Relaxed structures: Amm2 BaTiO3(100) on Fd-3m Si(110)

4 cells of BaTiO3(100) on 3 of Si(110), with [010] along [001]; the film is strained by +1.4% and −4.2% in the plane and +1.3% along its normal. The learned potential PET-MAD placed the film on the substrate, for up to three pairs of terminations. DFT then relaxed up to 6 Å on each side of the interface, with the rest of the substrate held and the rest of the film rigid, and the same atoms of each slab alone.

The interface (20 Ba, 6 H, 60 O, 72 Si and 20 Ti atoms), relaxed in r2SCAN+rVV10:
178
Lattice="0 5.431 0 -11.5209 0 0 0 0 56" pbc="T T F"
H -11.513 2.223 6.761
H -7.673 2.223 6.761
H -3.832 2.223 6.761
H -9.589 4.58 6.761
H -5.749 4.58 6.761
H -1.909 4.58 6.761
Si -9.593 0.02 7.976
Si -5.753 0.02 7.976
Si -1.913 0.02 7.976
Si -11.513 1.355 7.977
Si -7.672 1.355 7.977
Si -3.832 1.355 7.977
Si -11.515 2.723 9.877
Si -7.675 2.723 9.877
Si -3.834 2.723 9.877
Si -9.594 4.077 9.875
Si -5.754 4.077 9.875
Si -1.914 4.077 9.875
Si -9.599 0.004 11.791
Si -5.758 0.004 11.791
Si -1.918 0.004 11.791
Si -11.517 1.359 11.789
Si -7.677 1.359 11.789
Si -3.836 1.359 11.789
Si -7.681 2.716 13.704
Si -3.84 2.716 13.704
Si 0 2.716 13.704
Si -9.601 4.073 13.704
Si -5.76 4.073 13.704
Si -1.92 4.073 13.704
Si -9.601 0 15.624
Si -5.76 0 15.624
Si -1.92 0 15.624
Si -7.681 1.358 15.624
Si -3.84 1.358 15.624
Si 0 1.358 15.624
Si -7.681 2.716 17.544
Si -3.84 2.716 17.544
Si 0 2.716 17.544
Si -9.601 4.073 17.544
Si -5.76 4.073 17.544
Si -1.92 4.073 17.544
Si -9.601 0 19.464
Si -5.76 0 19.464
Si -1.92 0 19.464
Si -7.681 1.358 19.464
Si -3.84 1.358 19.464
Si 0 1.358 19.464
Si -7.681 2.716 21.384
Si -3.84 2.716 21.384
Si 0 2.716 21.384
Si -9.601 4.073 21.384
Si -5.76 4.073 21.384
Si -1.92 4.073 21.384
Si -9.601 0 23.305
Si -5.76 0 23.305
Si -1.92 0 23.305
Si -7.681 1.358 23.305
Si -3.84 1.358 23.305
Si 0 1.358 23.305
Si -11.519 2.729 25.239
Si -7.676 2.697 25.203
Si -3.833 2.731 25.239
Si -9.594 4.059 25.24
Si -5.759 4.059 25.24
Si -1.915 4.091 25.203
Si -1.914 0.09 27.047
Si -7.674 1.266 27.047
Si -11.484 1.37 27.173
Si -3.864 1.371 27.174
Si -9.625 5.417 27.174
Si -5.722 5.418 27.174
Si -7.67 2.781 28.741
Si -1.909 4.007 28.742
Si -3.805 2.735 29.086
Si -0.014 2.734 29.086
Si -9.566 4.05 29.085
Si -5.773 4.052 29.086
O -3.553 2.067 30.645
O -0.262 2.064 30.644
O -9.314 4.715 30.645
O -6.022 4.718 30.645
Ti -7.669 3.078 31.232
Ti -1.909 3.7 31.232
Ti -10.55 0.673 31.313
Ti -4.787 0.676 31.313
O -9.095 1.944 31.359
O -6.239 1.946 31.358
O -3.335 4.835 31.36
O -0.479 4.834 31.358
O -10.547 0.675 33.146
O -4.787 0.674 33.146
O -1.906 3.284 33.166
O -7.666 3.495 33.165
Ba -7.665 0.663 33.338
Ba -1.905 0.685 33.338
Ba -10.544 3.39 33.292
Ba -4.785 3.39 33.292
O -9.099 2.028 35.228
O -6.236 2.032 35.228
O -3.369 2.028 35.241
O -0.444 2.031 35.242
O -6.206 4.746 35.242
O -3.338 4.749 35.229
O -0.475 4.746 35.227
O -9.128 4.75 35.242
Ti -10.535 0.676 35.349
Ti -4.775 0.674 35.348
Ti -7.654 3.389 35.298
Ti -1.894 3.392 35.297
O -10.568 0.671 37.27
Ba -7.627 0.677 37.269
O -4.807 0.671 37.27
Ba -1.867 0.677 37.269
Ba -10.507 3.392 37.269
O -7.687 3.386 37.27
Ba -4.747 3.392 37.269
O -1.927 3.386 37.27
Ti -10.426 0.683 39.281
Ti -4.666 0.683 39.281
O -9.17 2.022 39.282
O -6.279 2.027 39.282
O -3.409 2.022 39.282
O -0.519 2.027 39.282
Ti -7.546 3.399 39.281
Ti -1.785 3.399 39.281
O -9.159 4.742 39.282
O -6.29 4.738 39.282
O -3.399 4.742 39.282
O -0.529 4.738 39.282
O -10.568 0.671 41.294
Ba -7.627 0.677 41.294
O -4.807 0.671 41.294
Ba -1.867 0.677 41.294
Ba -10.507 3.392 41.294
O -7.687 3.386 41.294
Ba -4.747 3.392 41.294
O -1.927 3.386 41.294
Ti -10.426 0.683 43.305
Ti -4.666 0.683 43.305
O -9.17 2.022 43.306
O -6.279 2.027 43.306
O -3.409 2.022 43.306
O -0.519 2.027 43.306
Ti -7.546 3.399 43.305
Ti -1.785 3.399 43.305
O -9.159 4.742 43.306
O -6.29 4.738 43.306
O -3.399 4.742 43.306
O -0.529 4.738 43.306
O -10.566 0.671 45.297
Ba -7.632 0.674 45.294
O -4.806 0.671 45.297
Ba -1.872 0.674 45.294
Ba -10.513 3.389 45.294
O -7.686 3.387 45.297
Ba -4.752 3.389 45.294
O -1.926 3.387 45.297
O -9.129 2.027 47.348
O -6.251 2.034 47.348
O -3.369 2.027 47.348
O -0.491 2.034 47.348
O -9.132 4.749 47.348
O -6.249 4.743 47.348
O -3.371 4.749 47.348
O -0.488 4.743 47.348
Ti -10.488 0.67 47.36
Ti -4.728 0.67 47.36
Ti -7.608 3.386 47.36
Ti -1.848 3.386 47.36
Ba -7.627 0.671 49.246
Ba -1.866 0.671 49.246
Ba -10.507 3.386 49.246
Ba -4.747 3.386 49.246
O -10.57 0.673 49.27
O -4.809 0.673 49.27
O -7.69 3.388 49.27
O -1.929 3.388 49.27

The strained slab of Amm2 BaTiO3(100) alone (20 Ba, 60 O and 20 Ti atoms), relaxed in r2SCAN+rVV10:
100
Lattice="0 5.431 0 -11.5209 0 0 0 0 32" pbc="T T F"
O -9.197 2.016 6.994
O -6.317 2.038 6.994
O -3.437 2.015 6.994
O -0.557 2.039 6.993
O -6.317 4.731 6.994
O -0.557 4.731 6.994
O -9.198 4.754 6.993
O -3.437 4.753 6.994
Ti -10.407 0.67 7.113
Ti -4.646 0.669 7.113
Ti -7.527 3.384 7.113
Ti -1.766 3.385 7.113
Ba -7.617 0.669 8.929
Ba -1.856 0.669 8.929
Ba -10.497 3.385 8.929
Ba -4.737 3.384 8.929
O -10.554 0.669 9.003
O -4.793 0.669 9.003
O -7.673 3.385 9.003
O -1.913 3.385 9.003
Ti -10.411 0.67 11.03
Ti -4.651 0.67 11.03
O -9.141 2.02 11.017
O -6.261 2.034 11.016
O -3.381 2.02 11.017
O -0.5 2.034 11.016
Ti -7.531 3.385 11.03
Ti -1.771 3.385 11.03
O -9.141 4.75 11.016
O -6.261 4.736 11.017
O -3.38 4.75 11.016
O -0.501 4.736 11.017
O -10.549 0.666 13.016
Ba -7.608 0.672 13.016
O -4.788 0.666 13.016
Ba -1.848 0.672 13.016
Ba -10.489 3.388 13.016
O -7.669 3.382 13.016
Ba -4.728 3.388 13.016
O -1.908 3.382 13.016
Ti -10.407 0.679 15.028
Ti -4.647 0.679 15.028
O -9.151 2.018 15.028
O -6.26 2.022 15.028
O -3.39 2.018 15.028
O -0.5 2.022 15.028
Ti -7.527 3.394 15.028
Ti -1.767 3.394 15.028
O -9.141 4.737 15.028
O -6.271 4.733 15.028
O -3.38 4.737 15.028
O -0.51 4.733 15.028
O -10.549 0.666 17.04
Ba -7.608 0.672 17.04
O -4.788 0.666 17.04
Ba -1.848 0.672 17.04
Ba -10.489 3.388 17.04
O -7.669 3.382 17.04
Ba -4.728 3.388 17.04
O -1.908 3.382 17.04
Ti -10.407 0.679 19.052
Ti -4.647 0.679 19.052
O -9.151 2.018 19.052
O -6.26 2.022 19.052
O -3.39 2.018 19.052
O -0.5 2.022 19.052
Ti -7.527 3.394 19.052
Ti -1.767 3.394 19.052
O -9.141 4.737 19.052
O -6.271 4.733 19.052
O -3.38 4.737 19.052
O -0.51 4.733 19.052
O -10.548 0.667 21.043
Ba -7.614 0.669 21.041
O -4.787 0.667 21.043
Ba -1.853 0.669 21.041
Ba -10.494 3.385 21.041
O -7.667 3.382 21.043
Ba -4.733 3.385 21.041
O -1.907 3.382 21.043
Ti -10.469 0.666 23.106
Ti -4.709 0.666 23.106
O -9.11 2.023 23.094
O -6.233 2.029 23.094
O -3.35 2.023 23.094
O -0.472 2.029 23.094
Ti -7.589 3.381 23.106
Ti -1.829 3.381 23.106
O -9.113 4.744 23.094
O -6.23 4.738 23.094
O -3.352 4.744 23.094
O -0.469 4.738 23.094
O -10.551 0.668 25.017
Ba -7.608 0.666 24.992
O -4.791 0.668 25.017
Ba -1.848 0.666 24.992
Ba -10.488 3.382 24.992
O -7.671 3.384 25.017
Ba -4.728 3.382 24.992
O -1.91 3.384 25.017

The interface (20 Ba, 6 H, 60 O, 72 Si and 20 Ti atoms), relaxed in r2SCAN+rVV10:
178
Lattice="0 5.431 0 -11.5209 0 0 0 0 57.6" pbc="T T F"
H -11.513 2.223 6.944
H -7.673 2.223 6.944
H -3.832 2.223 6.944
H -9.589 4.58 6.944
H -5.749 4.58 6.944
H -1.909 4.58 6.944
Si -9.593 0.02 8.159
Si -5.753 0.02 8.159
Si -1.913 0.02 8.159
Si -11.513 1.355 8.16
Si -7.672 1.355 8.16
Si -3.832 1.355 8.16
Si -11.515 2.723 10.06
Si -7.675 2.723 10.06
Si -3.834 2.723 10.06
Si -9.594 4.077 10.058
Si -5.754 4.077 10.058
Si -1.914 4.077 10.058
Si -9.599 0.004 11.973
Si -5.758 0.004 11.973
Si -1.918 0.004 11.973
Si -11.517 1.359 11.972
Si -7.677 1.359 11.972
Si -3.836 1.359 11.972
Si -7.681 2.716 13.887
Si -3.84 2.716 13.887
Si 0 2.716 13.887
Si -9.601 4.073 13.887
Si -5.76 4.073 13.887
Si -1.92 4.073 13.887
Si -9.601 0 15.807
Si -5.76 0 15.807
Si -1.92 0 15.807
Si -7.681 1.358 15.807
Si -3.84 1.358 15.807
Si 0 1.358 15.807
Si -7.681 2.716 17.727
Si -3.84 2.716 17.727
Si 0 2.716 17.727
Si -9.601 4.073 17.727
Si -5.76 4.073 17.727
Si -1.92 4.073 17.727
Si -9.601 0 19.647
Si -5.76 0 19.647
Si -1.92 0 19.647
Si -7.681 1.358 19.647
Si -3.84 1.358 19.647
Si 0 1.358 19.647
Si -7.681 2.716 21.567
Si -3.84 2.716 21.567
Si 0 2.716 21.567
Si -9.601 4.073 21.567
Si -5.76 4.073 21.567
Si -1.92 4.073 21.567
Si -9.601 0 23.488
Si -5.76 0 23.488
Si -1.92 0 23.488
Si -7.681 1.358 23.488
Si -3.84 1.358 23.488
Si 0 1.358 23.488
Si -7.681 2.712 25.412
Si -3.845 2.747 25.404
Si -0.004 2.679 25.435
Si -9.609 4.047 25.407
Si -5.769 4.105 25.43
Si -1.914 4.08 25.419
Si -5.732 0.103 27.339
Si -1.964 0.05 27.339
Si -7.739 1.324 27.337
Si -11.483 1.277 27.365
Si -3.824 1.492 27.379
Si -9.581 5.29 27.391
Si -7.884 3.118 28.82
Si -2.083 3.676 28.796
Si -5.73 3.879 28.957
Si -11.492 2.85 29.075
Si -3.939 2.499 29.554
Si -9.726 4.313 29.585
Ba -10.456 0.825 32.589
O -7.625 0.833 32.636
Ba -4.699 0.818 32.608
O -1.867 0.81 32.639
O -10.521 3.528 32.632
O -4.758 3.546 32.633
Ba -1.822 3.524 32.611
Ba -7.578 3.55 32.615
Ti -7.554 0.83 34.515
Ti -1.79 0.816 34.514
O -3.32 2.182 34.549
Ti -10.437 3.539 34.522
Ti -4.676 3.538 34.524
O -9.081 4.894 34.546
O -9.077 2.185 34.555
O -6.196 2.179 34.56
O -0.439 2.177 34.556
O -6.2 4.898 34.559
O -3.317 4.89 34.559
O -0.434 4.896 34.558
Ba -10.465 0.824 36.584
O -7.638 0.821 36.618
Ba -4.704 0.824 36.585
O -1.876 0.82 36.62
O -10.515 3.536 36.614
Ba -7.586 3.541 36.586
O -4.755 3.536 36.615
Ba -1.824 3.538 36.586
Ti -7.499 0.833 38.59
Ti -1.738 0.833 38.59
O -9.113 2.176 38.59
O -6.243 2.172 38.59
O -3.352 2.176 38.59
O -0.482 2.172 38.59
Ti -10.379 3.548 38.59
Ti -4.619 3.548 38.59
O -9.123 4.887 38.59
O -6.232 4.892 38.59
O -3.362 4.887 38.59
O -0.472 4.892 38.59
Ba -10.46 0.826 40.602
O -7.64 0.82 40.603
Ba -4.7 0.826 40.602
O -1.88 0.82 40.603
O -10.521 3.536 40.603
Ba -7.58 3.542 40.602
O -4.76 3.536 40.603
Ba -1.82 3.542 40.602
Ti -7.499 0.833 42.614
Ti -1.738 0.833 42.614
O -9.113 2.176 42.615
O -6.243 2.172 42.614
O -3.352 2.176 42.615
O -0.482 2.172 42.614
Ti -10.379 3.548 42.614
Ti -4.619 3.548 42.614
O -9.123 4.887 42.614
O -6.232 4.892 42.615
O -3.362 4.887 42.614
O -0.472 4.892 42.615
Ba -10.46 0.826 44.627
O -7.64 0.82 44.627
Ba -4.7 0.826 44.627
O -1.88 0.82 44.627
O -10.521 3.536 44.627
Ba -7.58 3.542 44.627
O -4.76 3.536 44.627
Ba -1.82 3.542 44.627
Ti -7.503 0.825 46.61
Ti -1.743 0.825 46.61
O -9.113 2.188 46.627
O -6.233 2.172 46.626
O -3.352 2.188 46.627
O -0.472 2.172 46.626
Ti -10.384 3.54 46.61
Ti -4.623 3.54 46.61
O -9.113 4.888 46.626
O -6.233 4.903 46.627
O -3.353 4.888 46.626
O -0.472 4.903 46.627
O -7.643 0.822 48.632
O -1.883 0.822 48.632
O -10.523 3.538 48.632
O -4.763 3.538 48.632
Ba -10.465 0.824 48.703
Ba -4.705 0.824 48.703
Ba -7.585 3.539 48.703
Ba -1.825 3.539 48.703
Ti -7.496 0.824 50.529
Ti -1.736 0.824 50.529
Ti -10.376 3.54 50.529
Ti -4.616 3.54 50.529
O -9.169 2.191 50.655
O -6.288 2.167 50.656
O -3.409 2.191 50.655
O -0.528 2.167 50.656
O -9.169 4.883 50.656
O -6.289 4.907 50.655
O -3.408 4.883 50.656
O -0.528 4.907 50.655

The strained slab of Amm2 BaTiO3(100) alone (20 Ba, 60 O and 20 Ti atoms), relaxed in r2SCAN+rVV10:
100
Lattice="0 5.431 0 -11.5209 0 0 0 0 32" pbc="T T F"
Ba -10.486 0.835 7.008
O -7.659 0.834 6.98
Ba -4.725 0.835 7.01
O -1.898 0.834 6.98
O -10.538 3.549 6.98
Ba -7.604 3.549 7.009
O -4.777 3.549 6.98
Ba -1.848 3.551 7.009
Ti -7.584 0.834 8.893
Ti -1.822 0.835 8.894
O -9.1 2.195 8.907
O -6.22 2.189 8.907
O -3.339 2.195 8.907
O -0.459 2.189 8.907
Ti -10.463 3.55 8.893
Ti -4.703 3.55 8.895
O -9.1 4.905 8.907
O -6.22 4.91 8.907
O -3.34 4.905 8.908
O -0.46 4.91 8.907
O -7.657 0.833 10.949
O -1.897 0.833 10.949
O -10.538 3.548 10.949
O -4.778 3.548 10.949
Ba -10.487 0.836 10.959
Ba -4.727 0.836 10.959
Ba -7.607 3.551 10.959
Ba -1.846 3.552 10.959
Ti -7.52 0.845 12.949
Ti -1.76 0.845 12.949
O -9.134 2.188 12.949
O -6.264 2.183 12.949
O -3.374 2.188 12.949
O -0.504 2.183 12.949
Ti -10.401 3.56 12.949
Ti -4.64 3.56 12.949
O -9.144 4.899 12.949
O -6.254 4.904 12.949
O -3.384 4.899 12.949
O -0.493 4.904 12.949
Ba -10.482 0.838 14.961
O -7.662 0.832 14.961
Ba -4.721 0.838 14.961
O -1.901 0.832 14.961
O -10.542 3.548 14.961
O -4.782 3.548 14.961
Ba -7.602 3.554 14.961
Ba -1.841 3.554 14.961
Ti -7.52 0.845 16.973
Ti -1.76 0.845 16.973
O -9.134 2.188 16.973
O -6.264 2.183 16.973
O -3.374 2.188 16.973
O -0.504 2.183 16.973
Ti -10.401 3.56 16.973
Ti -4.64 3.56 16.973
O -9.144 4.899 16.973
O -6.254 4.904 16.973
O -3.384 4.899 16.973
O -0.493 4.904 16.973
Ba -10.482 0.838 18.985
O -7.662 0.832 18.985
Ba -4.721 0.838 18.985
O -1.901 0.832 18.985
O -10.542 3.548 18.985
O -4.782 3.548 18.985
Ba -7.602 3.554 18.985
Ba -1.841 3.554 18.985
Ti -7.525 0.836 20.968
Ti -1.764 0.836 20.968
O -9.134 2.2 20.985
O -6.254 2.184 20.985
O -3.374 2.2 20.985
O -0.494 2.184 20.985
Ti -10.405 3.552 20.968
Ti -4.645 3.552 20.968
O -9.134 4.9 20.985
O -6.254 4.915 20.985
O -3.374 4.9 20.985
O -0.494 4.915 20.985
O -7.665 0.834 22.991
O -1.904 0.834 22.991
O -10.545 3.55 22.991
O -4.784 3.55 22.991
Ba -10.487 0.836 23.062
Ba -4.727 0.836 23.062
Ba -7.607 3.551 23.062
Ba -1.846 3.551 23.062
Ti -7.518 0.836 24.887
Ti -1.757 0.836 24.887
Ti -10.398 3.552 24.887
Ti -4.637 3.552 24.887
O -9.191 2.203 25.014
O -6.31 2.179 25.014
O -3.43 2.203 25.014
O -0.549 2.179 25.014
O -9.19 4.894 25.014
O -6.31 4.918 25.014
O -3.43 4.894 25.014
O -0.55 4.918 25.014
